Relaxed structures from a DFT study of these cases:
- tetrakis(dimethylamido)hafnium adsorbed on a full inhibitor layer of trimethoxy(propyl)silane (bound by Si(nPr)(OMe)3 → SiC5H13O2* + CH3O*; 1.3 per nm²) on bare C54-TiSi2(001)
- the reaction Hf(NMe2)4 → C8H23HfN4* + H* (by C-H scission; Hf(NMe2)4 = tetrakis(dimethylamido)hafnium) at a full inhibitor layer of trimethoxy(propyl)silane (bound by Si(nPr)(OMe)3 → SiC5H13O2* + CH3O*; 1.3 per nm²) on bare C54-TiSi2(001)
- the reaction [CH3O]* + Hf(NMe2)4 → NMe2* + [CH3O]Hf(NMe2)3 (Hf(NMe2)4 = tetrakis(dimethylamido)hafnium) at a full inhibitor layer of trimethoxy(propyl)silane (bound by Si(nPr)(OMe)3 → SiC5H13O2* + CH3O*; 1.3 per nm²) on bare C54-TiSi2(001)
- the reaction Hf(NMe2)4 → Hf(NMe2)3* + NMe2* (Hf(NMe2)4 = tetrakis(dimethylamido)hafnium) at a full inhibitor layer of trimethoxy(propyl)silane (bound by Si(nPr)(OMe)3 → SiC5H13O2* + CH3O*; 1.3 per nm²) on bare C54-TiSi2(001)
- tetrakis(dimethylamido)hafnium adsorbed on a full inhibitor layer of trimethoxy(propyl)silane (bound by Si(nPr)(OMe)3 → SiC5H13O2* + CH3O*; 1.3 per nm²), less one molecule per cell, on bare C54-TiSi2(001)
- the reaction Hf(NMe2)4 → Hf(NMe2)3* + NMe2* (Hf(NMe2)4 = tetrakis(dimethylamido)hafnium) at a full inhibitor layer of trimethoxy(propyl)silane (bound by Si(nPr)(OMe)3 → SiC5H13O2* + CH3O*; 1.3 per nm²), less one molecule per cell, on bare C54-TiSi2(001)

They can include metastable forms and reference structures, such as a clean host or a free molecule. Learned potentials proposed many of the starting structures, and made any amorphous part.

A slab (C12H32O6Si66Ti32), relaxed in r2SCAN+rVV10 with the first 48 atoms held:
148
Lattice="12.5473 0 0 -1.763 12.492 0 0 0 25" pbc="T T F"
Si 4.962 0.254 6
Ti 2.242 0.781 6
Si 12.07 1.307 6
Si 9.447 1.816 6
Ti 6.727 2.342 6
Si 4.008 2.869 6
Si 1.384 3.377 6
Ti 11.212 3.904 6
Si 8.493 4.43 6
Si 5.869 4.939 6
Ti 3.15 5.465 6
Si 0.43 5.992 6
Si 10.354 6.5 6
Ti 7.634 7.027 6
Si 4.915 7.553 6
Si 2.292 8.062 6
Ti -0.428 8.588 6
Si 9.4 9.115 6
Si 6.776 9.623 6
Ti 4.057 10.15 6
Si 1.338 10.676 6
Si -1.286 11.184 6
Ti 8.542 11.711 6
Si 5.822 12.238 6
Ti 0 0 8.127
Si 9.828 0.527 8.127
Si 7.204 1.035 8.127
Ti 4.485 1.562 8.127
Si 1.765 2.088 8.127
Si 11.689 2.596 8.127
Ti 8.97 3.123 8.127
Si 6.25 3.65 8.127
Si 3.627 4.158 8.127
Ti 0.907 4.684 8.127
Si 10.735 5.211 8.127
Si 8.112 5.719 8.127
Ti 5.392 6.246 8.127
Si 2.673 6.773 8.127
Si 0.049 7.281 8.127
Ti 9.877 7.808 8.127
Si 7.158 8.334 8.127
Si 4.534 8.842 8.127
Ti 1.815 9.369 8.127
Si -0.905 9.896 8.127
Si 9.019 10.404 8.127
Ti 6.299 10.931 8.127
Si 3.58 11.457 8.127
Si 0.956 11.965 8.127
Ti 2.711 3.131 10.24
Ti 8.11 9.372 10.225
Si 3.548 0.544 10.329
Si 0.954 1.054 10.264
Ti 10.759 1.539 10.332
Si 8.07 2.058 10.265
Si 5.42 2.581 10.266
Si -0.025 3.651 10.267
Si 9.872 4.184 10.27
Ti 7.176 4.688 10.291
Si 4.48 5.199 10.272
Si 1.851 5.689 10.284
Ti -0.873 6.252 10.301
Si 8.933 6.79 10.317
Si 6.324 7.318 10.277
Ti 3.59 7.788 10.342
Si 0.906 8.332 10.25
Si 10.794 8.85 10.259
Si 5.37 9.894 10.293
Si 2.722 10.435 10.267
Ti 0.008 10.949 10.318
Si 9.849 11.458 10.281
Si 7.238 11.949 10.305
Ti 4.511 12.49 10.289
Si 10.32 3.011 12.322
Si 7.699 3.232 12.33
Si 6.62 6.096 12.318
Si 11.071 7.659 12.34
Si 3.076 9.25 12.328
Si 0.493 9.463 12.337
Si 5.718 1.386 12.354
Si 3.124 1.929 12.443
Ti 0.489 2.386 12.406
Ti 4.988 3.902 12.405
Si 2.318 4.393 12.422
Si -0.286 4.855 12.379
Ti 1.309 7.007 12.396
Si 8.484 8.116 12.403
Ti 10.317 10.154 12.416
Si 7.654 10.609 12.379
Si 5.058 11.117 12.387
Si -0.536 12.386 12.371
Ti 8.491 0.755 12.5
Si 3.972 6.384 12.525
Ti 5.856 8.611 12.527
Si 11.27 0.267 12.552
Ti 9.382 5.475 12.596
Ti 2.249 11.726 12.609
O 9.248 5.58 14.407
H 9.466 9.954 14.396
O 2.169 11.868 14.425
O 8.906 0.685 14.58
H 1.034 7.583 14.573
O 5.478 8.257 14.608
H 4.482 4.02 14.72
Si 4.263 7.05 14.72
Si 10.612 0.544 14.79
H 6.212 4.571 14.762
H 11.016 10.812 14.787
H 1.762 5.997 14.958
C 10.084 10.402 15.206
H 9.667 3.25 15.291
H 11.374 3.694 15.257
C 5.262 4.544 15.312
C 1.55 6.996 15.365
H 7.169 0.12 15.534
H 4.418 1.032 15.534
H 7.97 6.795 15.456
H 6.763 9.591 15.48
C 3.771 0.142 15.57
C 7.964 0.859 15.648
H 7.535 1.863 15.583
C 8.705 5.992 15.614
H 2.713 8.82 15.581
H 2.733 0.488 15.665
O 4.831 5.831 15.691
C 2.846 7.744 15.731
H 10.951 8.472 15.659
C 5.781 9.161 15.679
H 5.033 9.958 15.712
C 10.625 3.108 15.797
C 9.26 11.522 15.841
O 10.998 1.739 15.858
H 8.198 5.159 16.118
H 5.404 3.946 16.215
H -0.356 6.359 16.184
C 10.411 9.272 16.167
H 8.323 11.099 16.227
H 9.491 6.365 16.282
C 0.569 6.836 16.518
H 2.264 12.05 16.463
H 8.465 0.738 16.611
H 5.797 8.617 16.627
H 9.492 8.848 16.582
H 9.794 11.913 16.713
H 10.552 3.482 16.82
H 3.076 7.584 16.792
H 0.321 7.803 16.959
H 11.02 9.632 17
H 1.012 6.212 17.298

A slab (C12H32O6Si66Ti32), relaxed in r2SCAN+rVV10 with the first 48 atoms held:
148
Lattice="12.5473 0 0 -1.763 12.492 0 0 0 25" pbc="T T F"
Si 4.962 0.254 6
Ti 2.242 0.781 6
Si 12.07 1.307 6
Si 9.447 1.816 6
Ti 6.727 2.342 6
Si 4.008 2.869 6
Si 1.384 3.377 6
Ti 11.212 3.904 6
Si 8.493 4.43 6
Si 5.869 4.939 6
Ti 3.15 5.465 6
Si 0.43 5.992 6
Si 10.354 6.5 6
Ti 7.634 7.027 6
Si 4.915 7.553 6
Si 2.292 8.062 6
Ti -0.428 8.588 6
Si 9.4 9.115 6
Si 6.776 9.623 6
Ti 4.057 10.15 6
Si 1.338 10.676 6
Si -1.286 11.184 6
Ti 8.542 11.711 6
Si 5.822 12.238 6
Ti 0 0 8.127
Si 9.828 0.527 8.127
Si 7.204 1.035 8.127
Ti 4.485 1.562 8.127
Si 1.765 2.088 8.127
Si 11.689 2.596 8.127
Ti 8.97 3.123 8.127
Si 6.25 3.65 8.127
Si 3.627 4.158 8.127
Ti 0.907 4.684 8.127
Si 10.735 5.211 8.127
Si 8.112 5.719 8.127
Ti 5.392 6.246 8.127
Si 2.673 6.773 8.127
Si 0.049 7.281 8.127
Ti 9.877 7.808 8.127
Si 7.158 8.334 8.127
Si 4.534 8.842 8.127
Ti 1.815 9.369 8.127
Si -0.905 9.896 8.127
Si 9.019 10.404 8.127
Ti 6.299 10.931 8.127
Si 3.58 11.457 8.127
Si 0.956 11.965 8.127
Ti 2.722 3.129 10.249
Si 9.846 4.242 10.223
Ti -0.867 6.244 10.236
Si 0.926 8.301 10.242
Ti 8.109 9.379 10.233
Si 9.881 11.412 10.25
Si 3.544 0.547 10.335
Si 0.943 1.082 10.288
Si 8.077 2.056 10.26
Si 5.43 2.547 10.287
Si -0.028 3.669 10.315
Ti 7.156 4.698 10.294
Si 4.479 5.195 10.272
Si 1.857 5.676 10.297
Si 8.932 6.792 10.326
Si 6.317 7.341 10.272
Si 10.817 8.79 10.273
Si 5.361 9.925 10.318
Si 2.724 10.442 10.267
Ti 0.011 10.942 10.314
Si 7.243 11.941 10.321
Ti 4.512 12.491 10.253
Ti 10.765 1.537 10.353
Ti 3.604 7.784 10.358
Si 10.262 3.106 12.23
Si 7.678 3.24 12.303
Si 6.593 6.135 12.311
Si 3.102 9.27 12.326
Si 0.527 9.448 12.304
Si 5.798 1.276 12.405
Ti 4.996 3.877 12.386
Si -0.398 4.994 12.401
Ti 1.33 7.004 12.411
Si 11.128 7.498 12.377
Si 8.521 8.143 12.418
Ti 10.395 10.093 12.382
Si 7.686 10.616 12.419
Si 5.055 11.262 12.434
Si -0.54 12.388 12.361
Si 11.221 0.022 12.476
Ti 8.565 0.823 12.523
Si 3.112 1.923 12.46
Ti 0.401 2.399 12.531
Si 2.282 4.348 12.461
Ti 5.866 8.648 12.533
Ti 9.349 5.478 12.613
Si 3.967 6.329 12.566
Ti 2.234 11.724 12.625
O 9.119 5.523 14.443
H 1.176 7.767 14.445
O 2.084 11.802 14.442
H 9.816 10.409 14.535
Si 10.977 0.836 14.595
O 9.323 1.243 14.61
O 12.014 2.197 14.578
O 5.473 8.285 14.6
Si 4.27 7.065 14.75
H 4.74 4.07 14.752
H 6.408 4.752 14.929
H -1.083 9.768 14.93
H 1.623 6.14 15.056
H 11.293 4.033 15.235
H 8.776 3.124 15.304
C 1.517 7.197 15.336
C 10.566 10.246 15.334
C 5.429 4.646 15.407
H 7.828 6.789 15.423
C 12.007 3.265 15.545
C 8.815 6.319 15.541
H 6.849 9.488 15.531
H -0.914 12.111 15.453
C 3.887 0.053 15.612
H 3.178 0.893 15.566
H 7.599 1.81 15.573
C 8.657 2.072 15.58
H 0.462 3.691 15.581
H 9.556 7.121 15.66
H 2.82 8.889 15.661
C 5.816 9.17 15.68
H 5.159 10.043 15.661
H 4.892 0.471 15.77
O 4.864 5.889 15.758
C 2.865 7.798 15.761
H -0.538 6.944 15.972
H 10.085 9.533 16.008
C 10.877 11.567 16.028
C 9.614 12.435 16.199
H 5.538 4.05 16.317
C 0.405 7.33 16.367
H 11.739 2.875 16.53
H 8.803 5.719 16.462
H 8.765 11.812 16.504
H 1.867 11.918 16.476
H 9.075 1.885 16.573
H 0.258 8.376 16.645
H 5.722 8.642 16.631
H 3.055 7.571 16.817
H 11.523 0.678 17
H -1.22 11.359 17.004
H 0.656 6.775 17.274

A slab (C20H56HfN4O6Si66Ti32), relaxed in r2SCAN+rVV10 with the first 48 atoms held:
185
Lattice="12.5473 0 0 -1.763 12.492 0 0 0 30" pbc="T T F"
Si 4.962 0.254 6
Ti 2.242 0.781 6
Si 12.07 1.307 6
Si 9.447 1.816 6
Ti 6.727 2.342 6
Si 4.008 2.869 6
Si 1.384 3.377 6
Ti 11.212 3.904 6
Si 8.493 4.43 6
Si 5.869 4.939 6
Ti 3.15 5.465 6
Si 0.43 5.992 6
Si 10.354 6.5 6
Ti 7.634 7.027 6
Si 4.915 7.553 6
Si 2.292 8.062 6
Ti -0.428 8.588 6
Si 9.4 9.115 6
Si 6.776 9.623 6
Ti 4.057 10.15 6
Si 1.338 10.676 6
Si -1.286 11.184 6
Ti 8.542 11.711 6
Si 5.822 12.238 6
Ti 0 0 8.127
Si 9.828 0.527 8.127
Si 7.204 1.035 8.127
Ti 4.485 1.562 8.127
Si 1.765 2.088 8.127
Si 11.689 2.596 8.127
Ti 8.97 3.123 8.127
Si 6.25 3.65 8.127
Si 3.627 4.158 8.127
Ti 0.907 4.684 8.127
Si 10.735 5.211 8.127
Si 8.112 5.719 8.127
Ti 5.392 6.246 8.127
Si 2.673 6.773 8.127
Si 0.049 7.281 8.127
Ti 9.877 7.808 8.127
Si 7.158 8.334 8.127
Si 4.534 8.842 8.127
Ti 1.815 9.369 8.127
Si -0.905 9.896 8.127
Si 9.019 10.404 8.127
Ti 6.299 10.931 8.127
Si 3.58 11.457 8.127
Si 0.956 11.965 8.127
Ti 6.274 0.001 10.226
Si 9.835 4.25 10.221
Si 0.929 8.305 10.248
Ti 8.108 9.38 10.234
Si 9.879 11.402 10.241
Si 3.573 0.507 10.304
Si 0.945 1.05 10.291
Si 8.05 2.078 10.254
Si 5.405 2.591 10.337
Ti 2.708 3.116 10.281
Si -0.021 3.665 10.306
Ti 7.153 4.701 10.298
Si 4.471 5.194 10.317
Si 1.891 5.697 10.283
Ti -0.855 6.235 10.255
Si 8.931 6.781 10.312
Si 6.32 7.335 10.264
Ti 3.62 7.777 10.339
Si 10.818 8.784 10.265
Si 5.357 9.924 10.307
Si 2.739 10.424 10.278
Ti 0.012 10.919 10.308
Si 7.238 11.948 10.304
Ti 10.774 1.536 10.353
Si 10.258 3.11 12.218
Si 7.683 3.255 12.311
Si 6.553 6.141 12.314
Si 3.075 9.2 12.33
Si 0.504 9.435 12.33
Si 5.863 1.248 12.415
Si 3.122 1.719 12.364
Si 2.197 4.382 12.445
Si -0.404 4.958 12.42
Ti 1.351 6.984 12.394
Si 11.147 7.512 12.377
Si 8.532 8.108 12.399
Ti 10.383 10.082 12.369
Si 7.664 10.656 12.39
Si 5.03 11.294 12.385
Si -0.565 12.338 12.367
Ti 8.548 0.834 12.497
Ti 0.352 2.347 12.488
Ti 5.872 8.684 12.503
Si 9.43 12.482 12.464
Ti 4.863 3.826 12.649
Ti 9.348 5.474 12.606
Ti 2.266 11.69 12.64
Si 4.051 6.534 12.697
H 3.22 4.003 13.618
H 5.481 3.084 14.418
O 2.093 11.629 14.447
O 11.99 2.13 14.549
O 9.297 5.478 14.454
Si 10.925 0.793 14.583
O 9.28 1.223 14.567
O 5.504 8.811 14.583
H 9.758 10.368 14.564
C 5.095 4.101 14.785
H 1.221 7.288 14.752
Si 4.4 7.532 14.821
H 5.952 4.772 14.851
H 7.082 6.625 14.948
H -1.209 9.679 15.091
H 0.131 3.937 15.243
H 2.768 2.764 15.32
H 8.676 3.073 15.298
H 6.656 10.335 15.319
H 4.906 10.663 15.293
H 11.013 6.01 15.442
H 2.635 9.145 15.366
C 10.437 10.204 15.421
H 7.517 1.732 15.49
C 8.57 2.011 15.54
C 5.669 9.906 15.496
H -1.028 12.057 15.523
C -0.334 3.036 15.644
C 9.921 6.043 15.556
H 4.239 1.884 15.706
H 9.638 7.1 15.675
C 1.722 7.219 15.738
H 2.046 6.172 15.821
C 2.922 8.171 15.777
C 1.749 11.663 15.784
H 2.917 0.063 16.014
C 3.62 2.737 16.018
N 4.401 3.967 15.985
O 5.283 6.69 16.048
C 6.735 6.717 15.978
H 11.265 3.307 16.115
H 9.88 9.534 16.082
H 1.157 10.779 16.059
C 10.748 11.534 16.098
C 9.496 12.423 16.218
H 0.331 2.571 16.373
H 7.105 7.656 16.395
H 2.646 11.682 16.419
H 8.959 1.802 16.54
H 9.65 5.508 16.48
H 5.582 9.544 16.521
H 8.628 11.823 16.513
H 7.119 5.884 16.565
H 0.296 8.544 16.682
H -0.149 6.837 16.786
C 0.691 7.533 16.812
H 3.228 8.318 16.819
H 11.393 0.684 17.003
H 3.248 2.55 17.025
H -1.369 11.343 17.086
H 6.634 3.213 17.163
H 1.55 4.592 17.27
Hf 4.515 5.268 17.733
H 1.149 7.477 17.801
H 8.077 3.962 17.885
C 7.057 3.595 18.094
H 5.986 7.97 18.182
H 1.27 3.211 18.342
C 1.65 4.246 18.303
H 4.649 9.103 18.482
N 6.221 4.647 18.636
N 3.02 4.32 18.745
H 7.157 2.754 18.796
N 4.197 7.049 18.81
C 5.119 8.161 18.817
H 0.975 4.854 18.928
H 2.607 8.275 19.494
H 7.778 5.585 19.719
C 3.13 7.335 19.745
H 2.395 6.532 19.758
H 5.501 8.358 19.832
C 6.772 5.162 19.873
H 2.866 2.727 20.127
C 3.161 3.787 20.084
H 6.131 5.943 20.282
H 4.195 3.862 20.421
H 6.872 4.368 20.628
H 2.528 4.327 20.806
H 3.513 7.463 20.771

A slab (C20H56HfN4O6Si66Ti32), relaxed in r2SCAN+rVV10 with the first 48 atoms held:
185
Lattice="12.5473 0 0 -1.763 12.492 0 0 0 30" pbc="T T F"
Si 4.962 0.254 6
Ti 2.242 0.781 6
Si 12.07 1.307 6
Si 9.447 1.816 6
Ti 6.727 2.342 6
Si 4.008 2.869 6
Si 1.384 3.377 6
Ti 11.212 3.904 6
Si 8.493 4.43 6
Si 5.869 4.939 6
Ti 3.15 5.465 6
Si 0.43 5.992 6
Si 10.354 6.5 6
Ti 7.634 7.027 6
Si 4.915 7.553 6
Si 2.292 8.062 6
Ti -0.428 8.588 6
Si 9.4 9.115 6
Si 6.776 9.623 6
Ti 4.057 10.15 6
Si 1.338 10.676 6
Si -1.286 11.184 6
Ti 8.542 11.711 6
Si 5.822 12.238 6
Ti 0 0 8.127
Si 9.828 0.527 8.127
Si 7.204 1.035 8.127
Ti 4.485 1.562 8.127
Si 1.765 2.088 8.127
Si 11.689 2.596 8.127
Ti 8.97 3.123 8.127
Si 6.25 3.65 8.127
Si 3.627 4.158 8.127
Ti 0.907 4.684 8.127
Si 10.735 5.211 8.127
Si 8.112 5.719 8.127
Ti 5.392 6.246 8.127
Si 2.673 6.773 8.127
Si 0.049 7.281 8.127
Ti 9.877 7.808 8.127
Si 7.158 8.334 8.127
Si 4.534 8.842 8.127
Ti 1.815 9.369 8.127
Si -0.905 9.896 8.127
Si 9.019 10.404 8.127
Ti 6.299 10.931 8.127
Si 3.58 11.457 8.127
Si 0.956 11.965 8.127
Si 8.056 2.07 10.248
Si 9.837 4.241 10.239
Si 10.813 8.807 10.238
Ti 8.103 9.385 10.232
Si 9.865 11.411 10.232
Ti 4.518 12.484 10.221
Si 3.574 0.5 10.299
Si 0.954 1.038 10.303
Si 5.407 2.581 10.33
Ti 2.707 3.12 10.306
Si -0.014 3.645 10.298
Ti 7.158 4.703 10.311
Si 4.474 5.192 10.313
Si 1.877 5.703 10.272
Ti -0.851 6.231 10.292
Si 8.923 6.802 10.31
Si 6.308 7.344 10.264
Ti 3.611 7.774 10.347
Si 0.926 8.322 10.253
Si 5.355 9.92 10.309
Si 2.733 10.436 10.263
Ti 0.007 10.93 10.277
Si 7.243 11.932 10.314
Ti 10.771 1.536 10.358
Si 10.269 3.109 12.249
Si 7.71 3.247 12.304
Si 6.567 6.161 12.313
Si 11.09 7.592 12.33
Si 3.061 9.226 12.307
Si 0.489 9.509 12.315
Ti 10.372 10.089 12.346
Si 5.874 1.242 12.394
Si 3.131 1.698 12.362
Si -0.327 4.856 12.411
Ti 1.336 7.004 12.387
Si 8.499 8.16 12.424
Si 7.685 10.609 12.429
Si 5.043 11.275 12.383
Si -0.56 12.281 12.383
Ti 8.544 0.823 12.487
Ti 0.363 2.319 12.496
Si 2.285 4.45 12.46
Ti 5.836 8.669 12.51
Si 9.421 12.48 12.457
Ti 4.884 3.802 12.645
Ti 9.345 5.496 12.6
Ti 2.28 11.687 12.638
Si 4.04 6.454 12.671
H 3.198 3.924 13.676
H 5.707 3.058 14.335
H 1.324 7.948 14.261
O 9.302 5.429 14.435
O 2.16 11.658 14.45
Si 10.925 0.715 14.596
O 9.276 1.154 14.56
O 12.038 2.01 14.612
O 5.27 8.723 14.574
C 5.343 4.07 14.732
H 6.204 4.74 14.76
Si 4.285 7.353 14.855
H 1.399 6.319 15.044
H 7.054 6.89 15.013
C 1.413 7.401 15.225
H 7.947 2.544 15.301
H 4.637 10.571 15.261
H 3.165 2.618 15.392
H 10.155 3.84 15.409
H 6.381 10.229 15.414
H 0.045 3.759 15.542
C 5.38 9.808 15.51
H -1.472 11.112 15.549
C 8.416 1.608 15.615
C 9.803 4.863 15.596
H -0.73 7.456 15.564
H 7.642 0.856 15.787
C 0.018 2.691 15.76
C 2.744 7.831 15.842
C 1.708 11.749 15.751
H 2.839 0.146 15.882
H 4.649 1.807 15.877
H 1.03 2.332 15.957
N 4.738 3.916 15.976
H 10.65 5.446 15.985
C 6.696 6.767 16.035
C 0.189 7.828 16.024
H 2.742 8.922 15.968
H 1.109 10.868 16.021
C 4.004 2.669 16.1
O 5.255 6.637 16.078
H 0.121 8.918 16.056
H 8.611 11.43 16.115
C 9.346 12.243 16.189
H 9.035 4.819 16.382
H 7.142 5.858 16.447
C 10.739 11.662 16.438
H 8.982 1.774 16.533
H 5.222 9.436 16.525
H 2.548 11.823 16.456
H 11.939 2.515 16.638
H 7.002 7.616 16.647
H -1.09 12.477 16.565
H 2.062 4.448 16.673
H 2.831 7.395 16.846
H 10.795 0.352 17.053
H 3.619 2.546 17.118
H 0.24 7.468 17.055
H 6.544 2.523 17.254
H 10.129 9.883 17.516
H 0.93 5.481 17.555
C 1.754 4.762 17.673
C 10.781 10.749 17.657
Hf 4.789 5.091 17.752
H -0.756 10.379 17.848
H 1.34 3.883 18.195
C 6.427 2.457 18.336
N 2.869 5.346 18.389
H 4.397 8.002 18.486
H 6.083 8.564 18.475
H 6 1.466 18.572
H 10.444 11.277 18.552
H 7.431 2.482 18.794
N 5.594 3.532 18.813
N 5.806 6.496 18.909
H 7.875 6.965 18.997
C 5.372 7.872 18.966
H 7.433 5.315 19.485
C 7.109 6.357 19.514
H 1.694 6.668 19.545
C 2.453 5.88 19.669
H 5.273 8.224 20.005
C 5.406 3.448 20.246
H 3.305 6.31 20.198
H 2.01 5.103 20.311
H 4.91 2.509 20.536
H 4.794 4.278 20.608
H 7.11 6.686 20.565
H 6.365 3.488 20.789

A slab (C20H56HfN4O6Si66Ti32), relaxed in r2SCAN+rVV10 with the first 48 atoms held:
185
Lattice="12.5473 0 0 -1.763 12.492 0 0 0 30" pbc="T T F"
Si 4.962 0.254 6
Ti 2.242 0.781 6
Si 12.07 1.307 6
Si 9.447 1.816 6
Ti 6.727 2.342 6
Si 4.008 2.869 6
Si 1.384 3.377 6
Ti 11.212 3.904 6
Si 8.493 4.43 6
Si 5.869 4.939 6
Ti 3.15 5.465 6
Si 0.43 5.992 6
Si 10.354 6.5 6
Ti 7.634 7.027 6
Si 4.915 7.553 6
Si 2.292 8.062 6
Ti -0.428 8.588 6
Si 9.4 9.115 6
Si 6.776 9.623 6
Ti 4.057 10.15 6
Si 1.338 10.676 6
Si -1.286 11.184 6
Ti 8.542 11.711 6
Si 5.822 12.238 6
Ti 0 0 8.127
Si 9.828 0.527 8.127
Si 7.204 1.035 8.127
Ti 4.485 1.562 8.127
Si 1.765 2.088 8.127
Si 11.689 2.596 8.127
Ti 8.97 3.123 8.127
Si 6.25 3.65 8.127
Si 3.627 4.158 8.127
Ti 0.907 4.684 8.127
Si 10.735 5.211 8.127
Si 8.112 5.719 8.127
Ti 5.392 6.246 8.127
Si 2.673 6.773 8.127
Si 0.049 7.281 8.127
Ti 9.877 7.808 8.127
Si 7.158 8.334 8.127
Si 4.534 8.842 8.127
Ti 1.815 9.369 8.127
Si -0.905 9.896 8.127
Si 9.019 10.404 8.127
Ti 6.299 10.931 8.127
Si 3.58 11.457 8.127
Si 0.956 11.965 8.127
Si 9.834 4.25 10.223
Ti -0.859 6.238 10.246
Si 0.929 8.303 10.246
Ti 8.108 9.379 10.233
Si 9.88 11.398 10.243
Ti 4.514 12.488 10.225
Si 3.572 0.506 10.302
Si 0.943 1.056 10.295
Si 8.054 2.072 10.252
Si 5.409 2.582 10.329
Ti 2.707 3.12 10.287
Si -0.02 3.672 10.311
Ti 7.151 4.7 10.306
Si 4.467 5.198 10.313
Si 1.884 5.702 10.285
Si 8.931 6.781 10.317
Si 6.316 7.339 10.261
Ti 3.619 7.777 10.339
Si 10.818 8.783 10.271
Si 5.357 9.924 10.307
Si 2.737 10.426 10.275
Ti 0.01 10.924 10.302
Si 7.241 11.945 10.304
Ti 10.775 1.536 10.353
Si 10.261 3.108 12.22
Si 7.693 3.244 12.308
Si 6.557 6.159 12.311
Si 3.075 9.206 12.325
Si 0.507 9.452 12.313
Si 5.867 1.24 12.411
Si 3.131 1.719 12.362
Si -0.419 4.98 12.417
Ti 1.343 6.994 12.404
Si 11.146 7.49 12.382
Si 8.528 8.114 12.403
Ti 10.388 10.079 12.38
Si 7.666 10.653 12.389
Si 5.033 11.291 12.392
Si -0.561 12.341 12.372
Ti 8.553 0.827 12.497
Ti 0.352 2.359 12.497
Si 2.218 4.395 12.457
Ti 5.865 8.679 12.505
Si 9.443 12.486 12.464
Ti 4.877 3.821 12.623
Ti 9.346 5.473 12.614
Ti 2.263 11.69 12.639
Si 4.039 6.512 12.688
H 3.241 3.964 13.617
H 5.57 3.095 14.362
O 2.1 11.641 14.448
O 9.262 5.486 14.465
H 9.681 10.384 14.513
Si 10.951 0.793 14.587
O 9.304 1.218 14.571
O 12.007 2.14 14.569
H 1.155 7.706 14.595
O 5.481 8.767 14.581
C 5.196 4.118 14.729
H 6.058 4.782 14.78
Si 4.358 7.501 14.825
H -1.274 9.646 14.951
H 7.048 6.81 15.059
H 8.52 2.976 15.349
H 10.968 3.78 15.316
H 0.191 3.899 15.347
C 10.396 10.178 15.332
H 5.033 10.661 15.285
H 2.851 2.797 15.384
H 2.779 9.258 15.428
H 6.732 10.143 15.442
C 11.893 3.232 15.505
H 10.894 6.116 15.537
C 5.692 9.823 15.529
H -1.006 11.991 15.472
H 7.531 1.508 15.564
C 8.545 1.907 15.581
C 9.796 6.126 15.575
H 9.481 7.179 15.615
C 1.569 7.486 15.599
H 4.335 1.911 15.724
H 1.698 6.401 15.667
C 2.9 8.22 15.76
C 1.831 11.822 15.791
H 2.912 0.176 15.944
N 4.524 3.998 15.936
C 3.738 2.779 16.034
H 9.855 9.493 15.99
C 10.761 11.476 16.041
O 5.214 6.683 16.076
C 6.661 6.686 16.071
H 1.362 10.928 16.221
C 9.539 12.4 16.206
H 2.754 12.024 16.353
H 11.915 2.848 16.528
H 9.478 5.635 16.506
H 7.024 5.729 16.457
H -0.423 7.471 16.493
H 0.39 9.037 16.538
H 5.487 9.458 16.537
H 8.666 11.819 16.523
H 8.991 1.739 16.565
C 0.544 7.958 16.621
H 7.023 7.485 16.718
H 3.158 8.253 16.825
H 1.804 4.353 16.877
H 11.484 0.647 16.994
H -1.35 11.243 17.018
H 3.414 2.614 17.066
H 6.285 2.564 17.171
H 0.907 7.752 17.63
Hf 4.601 5.164 17.724
H 0.688 5.411 17.749
C 1.566 4.756 17.863
C 6.146 2.466 18.249
H 5.7 1.476 18.445
N 2.7 5.468 18.414
H 1.259 3.913 18.505
H 4.425 8.079 18.544
H 6.148 8.511 18.516
H 7.142 2.462 18.724
N 5.32 3.539 18.745
N 5.721 6.461 18.912
H 7.819 6.775 19.003
C 5.395 7.864 19.004
H 7.259 5.149 19.448
C 7.012 6.21 19.506
H 1.548 6.751 19.644
C 2.374 6.028 19.712
H 3.237 6.537 20.142
H 5.337 8.2 20.052
C 5.116 3.421 20.173
H 4.6 2.483 20.432
H 2.055 5.247 20.42
H 4.515 4.251 20.551
H 7.039 6.51 20.566
H 6.069 3.426 20.727
